Relaxed crystal structures

Sr3La2Sn3 (P63/mcm), relaxed in r2SCAN:
{"group": "P6_3/mcm", "cell": {"a": 9.607, "c": 7.462}, "sites": [["La", "4d", "1/3", "2/3", 0], ["Sr", "6g", 0.2665, 0, 0.25], ["Sn", "6g", 0.611, 0, 0.25]]}

BaZnSn (P-6m2), relaxed in r2SCAN:
{"group": "P-6m2", "cell": {"a": 4.656, "c": 5.064}, "sites": [["Ba", "1a", 0, 0, 0], ["Zn", "1d", "1/3", "2/3", 0.5], ["Sn", "1f", "2/3", "1/3", 0.5]]}

SrZnSn (P-6m2), relaxed in r2SCAN:
{"group": "P-6m2", "cell": {"a": 4.547, "c": 4.792}, "sites": [["Sr", "1a", 0, 0, 0], ["Zn", "1d", "1/3", "2/3", 0.5], ["Sn", "1f", "2/3", "1/3", 0.5]]}

BaSrZn2Sn2 (P-6m2), relaxed in r2SCAN:
{"group": "P-6m2", "cell": {"a": 4.599, "c": 9.855}, "sites": [["Sr", "1a", 0, 0, 0], ["Ba", "1b", 0, 0, 0.5], ["Zn", "2h", "1/3", "2/3", 0.2342], ["Sn", "2i", "2/3", "1/3", 0.2429]]}

BaSr2Zn3Sn3 (P-6m2), relaxed in r2SCAN:
{"group": "P-6m2", "cell": {"a": 4.579, "c": 14.67}, "sites": [["Ba", "1a", 0, 0, 0], ["Sr", "2g", 0, 0, 0.3374], ["Zn", "2h", "1/3", "2/3", 0.1794], ["Sn", "2i", "2/3", "1/3", 0.1733], ["Zn", "1d", "1/3", "2/3", 0.5], ["Sn", "1f", "2/3", "1/3", 0.5]]}
